Relaxed structures from a DFT study of Ti on Al's site in ScAl7N8 (Cm)

They can include metastable forms and reference structures, such as a clean host or a free molecule. Learned potentials proposed many of the starting structures, and made any amorphous part.

A periodic cell (Al55N64Sc8Ti, charge -2, atomic moments summing to 2 μB), relaxed in r2SCAN:
128
Lattice="-10.0372 -6.3218 -0.0035 10.0372 -6.3218 0.0035 0.0141 -6.3218 10.9645" pbc="T T T"
Al 0.029 -9.495 0.027
N 1.962 -9.491 0.007
N 2.024 -6.322 0
Al 5.036 -6.323 0.036
N 7 -6.323 0.013
Al 0.029 -3.15 0.028
N 1.964 -3.154 0.008
Al -2.472 -11.057 0.935
Al -2.443 -7.931 0.921
Al 2.561 -7.896 0.927
Al 7.566 -7.91 0.939
Al -2.446 -4.716 0.919
Al 2.56 -4.749 0.927
Al 2.533 -11.073 0.972
N -0.58 -10.99 0.991
N -0.551 -8.028 1.009
Al -7.501 -7.892 0.968
N 4.441 -7.831 0.969
N 4.441 -4.814 0.969
N -0.552 -4.618 1.009
N -0.579 -1.655 0.991
N -5.694 -7.87 1.143
N -5.699 -4.77 1.146
N -3.072 -7.884 2.749
Al 0.056 -7.929 2.749
Al 5.041 -7.895 2.728
N -3.072 -4.761 2.749
Al 0.055 -4.716 2.748
Al 5.041 -4.75 2.728
N -3.079 -11.075 2.75
Al 0.014 -11.051 2.756
N 1.903 -11.055 2.791
Al -10.022 -7.915 2.752
N -8.132 -7.911 2.786
Al -4.991 -7.886 2.794
N 1.961 -7.923 2.761
N 6.958 -7.892 2.754
Al -4.992 -4.758 2.794
N 1.96 -4.722 2.761
N -0.631 -9.481 3.547
N 4.412 -6.322 3.548
N -0.63 -3.163 3.547
Al -2.512 -9.477 3.631
Al 7.525 -9.49 3.633
N -5.641 -6.322 3.609
Al -2.424 -6.323 3.643
Al 2.533 -6.323 3.637
Al -2.457 -12.645 3.652
N -0.544 -12.644 3.667
Al 2.512 -12.644 3.655
Al -7.442 -9.475 3.657
N -5.529 -9.493 3.693
Al 2.595 -9.492 3.661
N 4.507 -9.472 3.697
N -0.501 -6.323 3.659
N -2.952 -12.644 5.475
Al 0.037 -12.644 5.503
N 1.983 -12.644 5.509
Sc 5.042 -12.644 5.511
N -7.964 -9.48 5.481
Al -4.972 -9.477 5.514
N -3.017 -9.474 5.49
Sc 0.006 -9.479 5.473
N 2.073 -9.486 5.484
Al 5.065 -9.489 5.517
N 7.02 -9.493 5.493
N -2.925 -6.322 5.473
Al 0.054 -6.322 5.508
N 2.011 -6.322 5.501
Sc 5.006 -6.322 5.506
Sc 0.007 -3.166 5.473
Al -2.461 -14.215 6.411
Al 2.565 -14.238 6.43
Al -2.46 -11.074 6.411
Al 2.564 -11.05 6.43
Al 7.583 -11.08 6.428
Al -7.455 -11.039 6.431
Al -2.454 -7.887 6.424
Al 2.581 -7.927 6.435
N -0.575 -14.137 6.451
N -0.575 -11.152 6.45
N 4.444 -10.975 6.475
N -5.58 -10.942 6.458
N -5.593 -7.991 6.471
N 4.457 -8.023 6.46
N -0.574 -7.806 6.464
N -0.575 -4.838 6.464
N -3.047 -14.244 8.212
Al 0.049 -14.214 8.21
N 1.945 -14.212 8.231
N -8.117 -11.067 8.221
Al 0.05 -11.075 8.21
N 1.946 -11.077 8.231
Al 5.045 -11.05 8.243
N 6.963 -11.052 8.234
N -3.045 -11.044 8.212
Al -4.992 -7.916 8.239
N -3.074 -7.915 8.231
Al 0.031 -7.886 8.225
N 1.92 -7.9 8.225
Al 0.031 -4.758 8.225
Al -4.976 -11.027 8.254
Al 5.06 -7.941 8.252
N -5.613 -12.646 8.881
N -0.57 -12.644 8.973
N -5.667 -9.454 8.998
N 4.37 -9.511 9.001
N -0.627 -6.322 9.021
Al -2.429 -15.8 9.139
N -0.512 -15.805 9.133
Al 2.51 -15.807 9.123
Al -7.454 -12.645 9.092
Al -2.445 -12.645 9.081
Al 2.569 -12.644 9.149
N 4.493 -12.644 9.145
Al 7.527 -12.644 9.127
Al -2.428 -9.489 9.138
N -0.511 -9.483 9.133
Al 2.51 -9.481 9.123
Sc -4.995 -15.677 10.939
N -7.938 -12.644 10.94
Ti -4.921 -12.641 10.867
N -2.739 -12.647 10.946
Sc -4.992 -9.613 10.938
N -2.895 -15.827 10.959
Sc -0.085 -12.645 10.959
N -2.892 -9.462 10.959
Sc 0.028 -6.322 10.951

A periodic cell (Al55N64Sc8Ti, atomic moments summing to 0.8 μB), relaxed in r2SCAN:
128
Lattice="-10.0372 -6.3218 -0.0035 10.0372 -6.3218 0.0035 0.0141 -6.3218 10.9645" pbc="T T T"
Al 0.028 -9.482 0.025
N 1.975 -9.478 0.012
Sc 5.031 -9.47 0.01
N -2.96 -6.322 -0.002
Al 5.054 -6.322 0.034
N 7.007 -6.322 0.019
N -2.937 -3.154 -0.002
Al 0.028 -3.162 0.025
N 1.975 -3.166 0.012
Sc 5.031 -3.174 0.01
Al -2.452 -11.055 0.942
Al -2.463 -7.913 0.937
Al 2.545 -7.883 0.943
Al 7.585 -7.911 0.945
Al 2.545 -4.762 0.944
Al -2.463 -4.731 0.937
N -0.563 -10.988 0.981
Al 2.535 -11.044 0.968
N -0.577 -8.008 0.995
Al -7.503 -7.922 0.964
N 4.432 -7.804 0.991
N 4.432 -4.84 0.991
N -0.577 -4.636 0.996
N -0.563 -1.656 0.981
N -5.641 -7.892 1.065
N -5.641 -4.752 1.065
Al -4.984 -11.081 2.747
Al -10.008 -7.917 2.75
Al 0.037 -7.923 2.748
Al 0.037 -4.721 2.749
N -3.072 -11.079 2.751
Al 0.029 -11.049 2.753
N 1.931 -11.05 2.771
N -8.107 -7.916 2.767
Al -4.972 -7.899 2.783
N -3.071 -7.889 2.758
N 1.946 -7.919 2.76
Al 5.053 -7.886 2.75
N 6.966 -7.888 2.755
N -3.071 -4.756 2.758
Al -4.972 -4.745 2.784
N 1.946 -4.725 2.76
N -0.623 -9.486 3.543
N 4.4 -6.322 3.548
N -0.623 -3.158 3.543
Al 2.514 -12.644 3.646
Al -2.503 -9.484 3.638
Al 7.534 -9.483 3.642
N -5.637 -6.322 3.553
Al 2.516 -6.322 3.641
Al -2.437 -12.644 3.659
N -0.523 -12.644 3.665
Al -7.45 -9.483 3.661
N -5.532 -9.491 3.68
Al 2.587 -9.483 3.664
N 4.505 -9.475 3.683
Al -2.429 -6.322 3.655
N -0.511 -6.322 3.663
N -2.947 -12.644 5.481
Al 0.046 -12.644 5.509
N 1.999 -12.644 5.501
Sc 5.021 -12.644 5.491
N -7.968 -9.477 5.48
Al -4.97 -9.477 5.508
N -3.018 -9.481 5.496
Sc 0 -9.48 5.477
N 2.069 -9.489 5.483
Al 5.067 -9.489 5.512
N 7.019 -9.485 5.5
N -2.945 -6.322 5.478
Al 0.043 -6.322 5.51
N 1.998 -6.322 5.5
Sc 5.018 -6.322 5.483
Sc 0 -3.164 5.477
Al -2.45 -14.209 6.42
Al 2.564 -14.238 6.43
Al -2.45 -11.078 6.42
Al 7.58 -11.08 6.429
Al -7.476 -11.042 6.416
N -5.595 -10.955 6.448
Al 2.563 -11.049 6.431
Al -2.457 -7.886 6.426
Al 2.561 -7.924 6.419
N -0.568 -14.132 6.465
N -0.568 -11.156 6.465
N 4.448 -10.969 6.48
N -5.589 -7.996 6.476
N 4.443 -8.01 6.451
N -0.576 -7.806 6.471
N -0.576 -4.838 6.471
N -3.064 -14.244 8.227
Al 0.048 -14.207 8.224
N 1.955 -14.212 8.24
Al -10.002 -11.076 8.224
N -8.097 -11.069 8.226
Al 0.047 -11.081 8.224
N 1.954 -11.076 8.239
N 6.971 -11.053 8.242
Al -4.967 -11.021 8.189
N -3.064 -11.045 8.227
Al 5.06 -11.047 8.24
Al -4.977 -7.919 8.236
N -3.066 -7.914 8.239
Al 0.035 -7.89 8.227
N 1.94 -7.897 8.229
Al 5.07 -7.946 8.192
N -5.56 -12.644 8.99
N -0.604 -12.644 9.009
N -5.631 -9.489 9.032
N 4.405 -9.478 9.036
N -0.603 -6.322 9.039
Al -2.425 -15.805 9.136
N -0.511 -15.803 9.141
Al 2.519 -15.805 9.125
Al -7.462 -12.644 9.082
Al -2.485 -12.644 9.111
Al 2.585 -12.644 9.145
Al 7.545 -12.644 9.133
Al -2.425 -9.483 9.137
N -0.511 -9.485 9.141
Al 2.519 -9.483 9.126
N 4.506 -12.644 9.152
N -7.857 -12.644 10.948
Ti -5.125 -12.644 10.93
N -2.923 -15.812 10.962
Sc -9.968 -12.644 10.952
Sc -0.028 -12.644 10.962
N 2.059 -12.644 10.963

A periodic cell (Al55N64Sc8Ti, charge -2, atomic moments summing to 2.1 μB), relaxed in r2SCAN:
128
Lattice="-10.0372 -6.3218 -0.0035 10.0372 -6.3218 0.0035 0.0141 -6.3218 10.9645" pbc="T T T"
Al 0.021 -9.494 0.035
N 1.969 -9.487 0.015
Sc 4.994 -9.498 0.019
N -2.679 -6.284 0.023
Sc -0.176 -6.312 0.005
N 1.985 -6.313 0.008
Al 5.023 -6.295 0.043
N 6.985 -6.325 0.023
N 1.941 -3.155 0.008
N -2.954 -3.149 0.011
Al 0.024 -3.146 0.033
Al -2.469 -11.058 0.945
Al -2.468 -7.924 0.928
Al 2.516 -7.873 0.939
Al 7.556 -7.907 0.949
Al 2.54 -4.744 0.932
Al 2.564 -11.079 0.956
N -0.578 -10.995 0.999
N -0.559 -8.037 1.022
Al -7.531 -7.91 0.977
N 4.409 -7.793 0.992
N 4.422 -4.808 0.981
Al -2.433 -4.698 0.965
N -0.551 -4.59 1.032
N -0.596 -1.652 0.997
N -5.634 -4.765 1.054
N -5.741 -7.939 1.19
Al 5.029 -4.742 2.736
Al -0.002 -14.234 2.766
N -3.089 -11.072 2.758
N 1.924 -11.052 2.776
Al 0.024 -11.048 2.757
N -8.154 -7.91 2.797
Al -4.994 -7.896 2.811
N -3.078 -7.887 2.77
Al 0.04 -7.925 2.759
N 1.945 -7.916 2.775
Al 5.031 -7.88 2.75
N 6.947 -7.885 2.764
Al -4.993 -4.754 2.76
N -3.079 -4.754 2.77
Al 0.049 -4.71 2.764
N 1.952 -4.718 2.775
Al -2.514 -9.48 3.642
N -0.63 -9.486 3.56
N -5.647 -6.309 3.592
Al 2.519 -6.317 3.65
N 4.4 -6.315 3.563
N -0.645 -3.157 3.56
Al -2.462 -12.635 3.662
N -0.548 -12.634 3.673
Al 2.506 -12.644 3.653
Al -7.452 -9.47 3.665
N -5.54 -9.492 3.71
Al 2.587 -9.486 3.665
N 4.5 -9.473 3.689
Al 7.512 -9.484 3.65
Al -2.433 -6.322 3.655
N -0.512 -6.319 3.671
N -2.959 -12.64 5.485
Al 0.03 -12.638 5.51
N 1.979 -12.638 5.51
Sc 5.027 -12.64 5.505
N -7.977 -9.475 5.487
Al -4.981 -9.471 5.515
N -3.027 -9.476 5.504
Sc 0.001 -9.476 5.486
N 2.07 -9.483 5.489
Al 5.053 -9.485 5.527
N 7.007 -9.49 5.502
Sc 10.033 -9.486 5.486
N -2.94 -6.323 5.484
Al 0.039 -6.323 5.519
N 1.995 -6.323 5.511
Sc 5.001 -6.325 5.517
Al -2.462 -14.213 6.418
Al 2.552 -14.234 6.436
Al -2.468 -11.075 6.431
Al 7.569 -11.079 6.437
Al -7.482 -11.038 6.431
Al 2.556 -11.047 6.438
N -5.608 -10.936 6.438
Al -2.467 -7.886 6.436
Al 2.576 -7.924 6.449
N -0.576 -14.133 6.452
N -0.586 -11.147 6.462
N 4.436 -10.978 6.477
N -5.602 -7.989 6.482
N 4.451 -8.018 6.484
N -0.588 -7.806 6.477
N -0.588 -4.839 6.473
N -3.039 -14.254 8.208
Al 0.039 -14.209 8.218
N 1.942 -14.212 8.239
N -8.128 -11.062 8.226
Al 0.034 -11.077 8.224
N 1.931 -11.072 8.236
N 6.953 -11.056 8.243
Al -4.998 -11.02 8.19
N -3.079 -11.044 8.234
Al 5.035 -11.048 8.247
Al -5.002 -7.915 8.248
N -3.086 -7.915 8.245
Al 0.021 -7.886 8.238
N 1.912 -7.895 8.236
Al 0.021 -4.755 8.232
Al -4.969 -14.233 8.296
N -5.624 -12.59 8.903
N -0.596 -12.645 8.97
N -5.653 -9.477 9.024
N 4.361 -9.512 9.001
N -0.636 -6.32 9.031
Al -2.429 -15.802 9.143
N -0.513 -15.803 9.139
Al 2.504 -15.808 9.128
Al -2.491 -12.659 9.117
Al -7.461 -12.637 9.103
Al 7.518 -12.642 9.137
N -0.535 -9.483 9.147
Al 2.507 -9.479 9.131
Al 2.544 -12.638 9.163
N 4.476 -12.646 9.156
Al -2.447 -9.49 9.151
Sc -4.976 -15.677 10.936
Ti -4.914 -12.823 10.9
N -2.874 -15.84 10.962
Sc -10.01 -12.644 10.955
N -7.939 -12.65 10.952

A periodic cell (Al27N32Sc4Ti, charge -2, atomic moments summing to 2.1 μB), relaxed in r2SCAN:
64
Lattice="-5.0116 6.3218 5.4805 5.0116 6.3218 -5.4805 -5.0257 6.3218 -5.484" pbc="T T T"
Al 0.027 11.049 -8.19
N -0.664 9.513 -7.466
Al -2.516 9.46 -7.316
Al -2.448 12.619 -7.285
N -0.538 12.63 -7.279
N -2.891 6.315 -5.478
Ti -0.192 6.476 -5.548
Sc -0.007 9.323 -5.516
Al -4.998 9.432 -5.466
N -3.063 9.468 -5.465
N 2.09 9.45 -5.468
N -2.95 12.62 -5.461
N -3.034 15.788 -5.452
Sc -5.024 12.623 -5.388
Al -4.978 15.809 -5.409
Al -2.5 7.906 -4.481
Al 2.545 7.866 -4.537
N -5.581 7.965 -4.465
N -5.62 10.892 -4.536
Al -2.439 11.039 -4.539
N -0.572 11.11 -4.515
Al -2.454 14.193 -4.532
N -5.597 14.338 -4.477
N -5.564 17.299 -4.467
N -0.705 7.972 -4.211
Al -4.976 10.974 -2.798
Al 0.015 11.039 -2.753
N -3.081 4.721 -2.685
Al 0.033 4.739 -2.691
N 1.937 4.743 -2.701
Al -5.006 7.896 -2.702
N -3.117 7.895 -2.654
N 1.954 7.869 -2.686
N -3.061 11.007 -2.731
Al -4.986 14.224 -2.674
N -3.055 14.223 -2.736
Al 0.046 7.891 -2.605
N -5.618 12.552 -2.154
N -0.612 12.618 -1.974
N -5.651 9.463 -1.929
Al -7.452 12.623 -1.872
Al -2.438 3.13 -1.806
N -0.525 3.116 -1.809
Al -2.494 6.306 -1.801
N -0.609 6.293 -1.843
Al -7.525 9.476 -1.828
Al -2.427 9.465 -1.79
Al -2.511 12.621 -1.82
N -0.519 9.502 -1.735
Al -4.977 6.282 0.042
Sc -5.012 9.495 0.021
N -2.936 9.476 0.032
N -2.845 12.604 0.023
Sc -0.007 12.627 -0.019
N -3.023 6.305 0.051
Al -2.47 4.683 0.953
N -5.589 7.787 0.97
Al -2.445 7.913 0.967
Al -7.477 11.054 0.977
Al -2.437 11.051 0.961
N -5.638 11.054 1.088
Al -4.992 7.865 2.732
N -3.101 4.714 2.757
N -3.097 7.882 2.757

A periodic cell (Al27N32Sc4Ti, charge +1), relaxed in HSE06:
64
Lattice="-5.0116 6.3218 5.4805 5.0116 6.3218 -5.4805 -5.0257 6.3218 -5.484" pbc="T T T"
Al 0.017 11.05 -8.215
N -0.632 9.485 -7.411
Al -2.52 9.477 -7.323
Al -2.445 12.642 -7.304
N -0.531 12.642 -7.303
Ti -0.018 6.321 -5.463
N 1.949 6.32 -5.463
Al -4.995 9.477 -5.459
N -3.036 9.479 -5.466
Sc -0.009 9.506 -5.487
N 2.051 9.479 -5.482
N -2.97 12.642 -5.486
Al -4.996 15.807 -5.46
N -3.037 15.805 -5.466
N -0.589 7.819 -4.477
Al -2.502 7.901 -4.529
Al 2.557 7.934 -4.526
N -5.601 7.976 -4.504
N -5.608 10.965 -4.507
Al -2.473 11.081 -4.544
N -0.588 11.153 -4.495
Al -2.473 14.203 -4.544
N -5.608 14.319 -4.507
N -5.601 17.307 -4.504
Al -4.984 11.014 -2.76
Al -4.984 14.27 -2.76
N -3.082 4.726 -2.726
Al 0.039 4.751 -2.694
N 1.94 4.751 -2.723
Al -4.995 7.912 -2.735
N -3.082 7.915 -2.725
Al 0.04 7.889 -2.694
N 1.94 7.889 -2.724
N -3.081 11.046 -2.73
Al 0.023 11.083 -2.733
N -3.081 14.237 -2.73
N -0.626 6.32 -1.934
N -5.643 9.477 -1.93
Al -7.483 12.642 -1.854
N -5.553 12.642 -1.869
Al -2.51 12.642 -1.867
N -0.629 12.642 -1.919
Al -2.441 3.158 -1.826
N -0.525 3.154 -1.822
Al -2.516 6.32 -1.84
Al -7.532 9.485 -1.843
Al -2.442 9.482 -1.826
N -0.525 9.487 -1.822
Al -4.984 6.32 0.027
N -3.03 6.32 0.015
Sc -0.009 6.321 0.003
Sc -5.021 9.456 -0.006
N -2.961 9.483 -0.001
Sc -10.004 12.642 -0.008
N -7.922 12.642 -0.006
Al -2.466 4.726 0.94
Al -2.466 7.914 0.941
N -5.6 7.808 0.985
Al -2.455 11.028 0.955
Al -7.513 11.061 0.951
N -5.601 11.144 1.003
Al -4.989 7.88 2.746
N -3.077 4.752 2.753
N -3.077 7.888 2.753

A periodic cell (Al27N32Sc4Ti, net moment 1 μB), relaxed in HSE06:
64
Lattice="-5.0116 6.3218 5.4805 5.0116 6.3218 -5.4805 -5.0257 6.3218 -5.484" pbc="T T T"
Al 0.01 11.038 -8.199
N -0.636 9.467 -7.404
Al -2.522 9.475 -7.326
Al -2.45 12.635 -7.303
N -0.536 12.636 -7.293
Al -2.523 15.796 -7.327
N 2.037 6.315 -5.475
Al -4.998 9.463 -5.457
N -3.051 9.48 -5.472
Sc -0.006 9.484 -5.47
N 2.057 9.467 -5.478
Sc -5.034 12.636 -5.472
N -2.97 12.635 -5.482
Al -4.998 15.809 -5.455
N -3.05 15.791 -5.471
Al -2.496 7.912 -4.512
Al 2.558 7.897 -4.544
N -5.585 7.972 -4.488
N -5.609 10.95 -4.519
Al -2.47 11.071 -4.543
N -0.588 11.149 -4.5
Al -2.47 14.2 -4.543
N -5.608 14.321 -4.519
N -5.583 17.301 -4.488
N -0.631 7.884 -4.421
Al -4.989 11.014 -2.771
Al -4.988 14.258 -2.771
N -3.096 4.72 -2.703
Al 0.033 4.735 -2.699
N 1.942 4.749 -2.725
Al -5.003 7.912 -2.719
N -3.098 7.909 -2.704
Al 0.031 7.894 -2.699
N 1.94 7.877 -2.723
N -3.08 11.042 -2.733
Al 0.018 11.071 -2.738
N -3.079 14.23 -2.733
N -5.57 12.636 -1.961
N -0.619 6.314 -1.918
N -5.648 9.483 -1.923
Al -7.479 12.637 -1.878
N -0.607 12.635 -1.93
Al -2.44 3.147 -1.821
N -0.526 3.138 -1.806
Al -2.51 6.315 -1.835
Al -2.441 9.481 -1.821
N -0.527 9.491 -1.804
Al -2.496 12.636 -1.841
Al -4.983 6.314 0.031
N -3.028 6.313 0.023
Sc -5.016 9.466 0.01
N -2.954 9.483 0.002
Sc -10.015 12.637 -0.006
N -7.896 12.636 -0.01
Ti -5.129 12.636 -0.02
Al -2.464 4.71 0.942
Al -2.463 7.918 0.94
Al -2.452 11.055 0.935
N -5.599 7.801 0.98
Al -7.507 11.038 0.969
N -5.642 11.066 1.059
N -3.087 4.738 2.75
Al -4.994 7.878 2.743
N -3.087 7.892 2.747

A periodic cell (Al27N32Sc4Ti, charge -1, net moment 2 μB), relaxed in HSE06:
64
Lattice="-5.0116 6.3218 5.4805 5.0116 6.3218 -5.4805 -5.0257 6.3218 -5.484" pbc="T T T"
Al 0.019 11.029 -8.201
N -0.627 9.463 -7.416
Al -2.508 9.459 -7.334
Al -2.441 12.626 -7.315
N -0.53 12.622 -7.305
Al -2.514 15.782 -7.34
Sc 0 9.441 -5.474
N -3.029 9.462 -5.478
N 2.071 9.451 -5.478
N -2.946 12.629 -5.489
Al -4.985 15.802 -5.477
N -3.043 15.783 -5.485
Al -4.974 9.448 -5.446
Sc -5.012 12.626 -5.449
Al -2.45 11.055 -4.559
Al -2.435 14.205 -4.561
Al -2.463 7.872 -4.53
Al 2.577 7.883 -4.548
N -5.565 7.955 -4.497
N -5.588 10.932 -4.513
N -0.569 11.137 -4.524
N -5.597 14.326 -4.539
N -5.564 17.284 -4.492
N -0.618 7.855 -4.436
N -3.054 11.027 -2.754
Al 0.037 11.06 -2.764
Al -4.975 14.264 -2.793
N -3.098 4.708 -2.69
Al 0.039 4.724 -2.662
N 1.955 4.735 -2.729
Al -4.984 7.889 -2.732
N -3.079 7.889 -2.714
Al 0.034 7.869 -2.725
N 1.945 7.862 -2.734
Al -4.982 11.011 -2.732
N -3.057 14.229 -2.749
N -5.659 9.437 -1.973
N -0.585 12.63 -1.973
N -5.58 12.67 -2.039
N -0.605 6.312 -1.886
Al -7.464 12.628 -1.886
Al -2.47 12.622 -1.868
Al -2.425 3.138 -1.819
N -0.512 3.116 -1.785
Al -2.494 6.302 -1.832
Al -2.424 9.468 -1.834
N -0.509 9.485 -1.826
Ti -5.052 12.473 -0.081
Al -4.972 6.32 0.02
N -3.016 6.3 0.021
N -2.919 9.465 -0.013
Sc -5.003 9.559 -0.038
N -7.922 12.612 -0.026
N -2.877 12.629 -0.015
Sc 0.004 12.622 -0.027
Al -2.443 4.696 0.934
Al -2.455 7.91 0.926
Al -2.436 11.035 0.918
N -5.573 7.82 0.951
Al -7.509 11.032 0.974
N -5.682 11.027 1.161
N -3.074 4.725 2.734
Al -4.978 7.884 2.712
N -3.076 7.885 2.732

A periodic cell (Al27N32Sc4Ti, charge -2, net moment 3 μB), relaxed in HSE06:
64
Lattice="-5.0116 6.3218 5.4805 5.0116 6.3218 -5.4805 -5.0257 6.3218 -5.484" pbc="T T T"
Al 0.005 11.049 -8.186
N -0.673 9.506 -7.427
Al -2.536 9.483 -7.331
Al -2.462 12.642 -7.313
N -0.553 12.642 -7.298
Al -2.536 15.801 -7.331
Sc 0.004 9.334 -5.503
N -3.058 9.478 -5.478
N 2.093 9.488 -5.476
N -2.945 12.642 -5.484
N -3.056 15.807 -5.478
Al -4.992 9.471 -5.446
Sc -5.012 12.643 -5.406
Al -4.991 15.813 -5.445
Al 2.577 7.921 -4.554
Al -2.438 11.053 -4.565
Al -2.438 14.231 -4.565
Al -2.524 7.877 -4.511
N -5.566 7.994 -4.471
N -5.596 10.944 -4.501
N -0.565 11.114 -4.543
N -5.595 14.341 -4.5
N -5.566 17.29 -4.47
N -0.708 7.864 -4.34
N -3.057 11.039 -2.758
Al 0.025 11.058 -2.781
N -3.056 14.245 -2.759
N -3.113 4.732 -2.677
Al 0.001 4.758 -2.682
N 1.922 4.761 -2.734
Al -5.007 7.913 -2.706
N -3.114 7.908 -2.676
Al 0.001 7.883 -2.683
N 1.922 7.879 -2.734
Al -4.997 11.024 -2.711
Al -4.995 14.259 -2.706
N -5.638 12.641 -2.066
N -0.581 12.642 -2.013
N -5.684 9.458 -1.948
Al -7.496 12.641 -1.863
Al -2.453 12.642 -1.896
N -0.523 3.134 -1.795
Al -2.436 3.154 -1.818
Al -2.509 6.32 -1.809
N -0.619 6.321 -1.839
Al -2.436 9.486 -1.817
N -0.523 9.507 -1.793
Ti -4.916 12.643 -0.089
Al -4.99 6.32 0.03
N -3.031 6.32 0.039
N -2.92 9.474 0.005
Sc -5.01 9.627 -0.022
N -8.024 12.642 -0.022
N -2.739 12.64 -0.023
Sc -0.102 12.642 -0.028
Al -2.453 4.717 0.945
N -5.576 7.848 0.938
Al -2.452 7.923 0.945
Al -2.433 11.039 0.927
Al -7.533 11.087 0.97
N -5.716 11.101 1.14
N -3.095 4.733 2.738
Al -4.986 7.904 2.699
N -3.095 7.907 2.738

A periodic cell (Al27N32Sc4Ti, charge -3, net moment 4 μB), relaxed in HSE06:
64
Lattice="-5.0116 6.3218 5.4805 5.0116 6.3218 -5.4805 -5.0257 6.3218 -5.484" pbc="T T T"
Al 0.012 11.038 -8.181
N -0.682 9.502 -7.422
Al -2.542 9.477 -7.329
Al -2.461 12.642 -7.32
N -0.551 12.642 -7.305
Al -2.542 15.807 -7.329
Sc 0.026 9.306 -5.51
N -3.062 9.48 -5.486
N 2.118 9.497 -5.471
N -2.935 12.642 -5.49
N -3.062 15.804 -5.486
N 2.452 6.32 -5.44
Al -4.989 9.484 -5.443
Sc -5.001 12.642 -5.402
Al -4.989 15.8 -5.443
Al -2.424 11.046 -4.576
N -0.554 11.107 -4.565
Al -2.424 14.238 -4.576
Al -2.542 7.865 -4.523
Al 2.598 7.935 -4.533
N -5.544 8.027 -4.454
N -5.586 10.954 -4.49
N -5.586 14.33 -4.49
N -5.544 17.257 -4.454
N -0.727 7.865 -4.353
N -3.04 11.025 -2.781
Al 0.004 11.06 -2.79
N -3.04 14.259 -2.781
N -3.11 4.735 -2.669
Al -0.008 4.76 -2.7
N 1.916 4.758 -2.727
Al -4.999 7.924 -2.7
N -3.11 7.905 -2.668
Al -0.008 7.88 -2.7
N 1.916 7.883 -2.727
Al -4.988 11.052 -2.672
Al -4.988 14.232 -2.672
N -5.731 12.642 -2.104
N -0.607 12.642 -2.038
N -5.693 9.46 -1.942
Al -7.548 12.642 -1.852
Al -2.519 12.642 -1.856
N -0.525 3.141 -1.796
Al -2.433 3.153 -1.82
Al -2.505 6.32 -1.805
N -0.617 6.32 -1.839
Al -2.433 9.488 -1.82
N -0.525 9.499 -1.796
Ti -4.823 12.642 -0.124
Al -4.985 6.32 0.025
N -3.027 6.32 0.042
N -2.894 9.465 0.009
Sc -4.986 9.657 -0.03
N -8.086 12.642 -0.019
Sc -0.211 12.642 -0.027
N -5.565 7.855 0.915
Al -2.414 11.027 0.947
Al -2.442 4.723 0.957
Al -2.442 7.917 0.957
Al -7.554 11.097 0.957
N -5.739 11.097 1.128
N -3.122 4.724 2.734
Al -5.008 7.902 2.691
N -3.122 7.916 2.734

A periodic cell (Al27N32Sc4Ti, charge +1), relaxed in DD-RSH-CAM:
64
Lattice="-5.0116 6.3218 5.4805 5.0116 6.3218 -5.4805 -5.0257 6.3218 -5.484" pbc="T T T"
Al 0.016 11.049 -8.217
N -0.633 9.485 -7.412
Al -2.52 9.477 -7.324
Al -2.444 12.642 -7.304
N -0.531 12.642 -7.303
Ti -0.018 6.321 -5.461
N 1.945 6.32 -5.462
Al -4.997 9.477 -5.457
N -3.036 9.479 -5.465
Sc -0.008 9.507 -5.488
N 2.052 9.48 -5.482
N -2.969 12.642 -5.485
Al -4.997 15.807 -5.458
N -3.037 15.805 -5.465
N -0.588 7.818 -4.479
Al -2.499 7.901 -4.529
Al 2.558 7.936 -4.525
N -5.602 7.977 -4.504
N -5.607 10.966 -4.506
Al -2.471 11.082 -4.543
N -0.589 11.154 -4.494
Al -2.471 14.202 -4.544
N -5.607 14.318 -4.505
N -5.602 17.307 -4.504
Al -4.985 11.012 -2.761
Al -4.984 14.272 -2.761
N -3.083 4.726 -2.727
N 1.938 4.75 -2.723
Al 0.038 4.752 -2.697
Al -4.996 7.913 -2.737
N -3.083 7.915 -2.726
Al 0.038 7.888 -2.696
N 1.939 7.89 -2.723
N -3.082 11.047 -2.73
Al 0.022 11.085 -2.734
N -3.082 14.237 -2.73
N -0.626 6.32 -1.936
N -5.644 9.477 -1.931
Al -7.482 12.642 -1.853
N -5.553 12.642 -1.864
Al -2.51 12.642 -1.869
N -0.631 12.642 -1.918
Al -2.44 3.158 -1.826
N -0.525 3.154 -1.822
Al -2.516 6.32 -1.842
Al -7.532 9.486 -1.844
Al -2.441 9.482 -1.825
N -0.526 9.486 -1.823
Al -4.986 6.32 0.03
N -3.03 6.32 0.015
Sc -0.008 6.321 0.001
Sc -5.02 9.455 -0.007
N -2.959 9.482 -0.001
Sc -10.004 12.642 -0.007
N -7.921 12.642 -0.004
Al -2.463 4.726 0.941
Al -2.463 7.914 0.941
N -5.6 7.808 0.986
Al -2.454 11.026 0.956
Al -7.511 11.061 0.951
N -5.6 11.146 1
Al -4.989 7.878 2.746
N -3.078 4.753 2.753
N -3.078 7.887 2.754
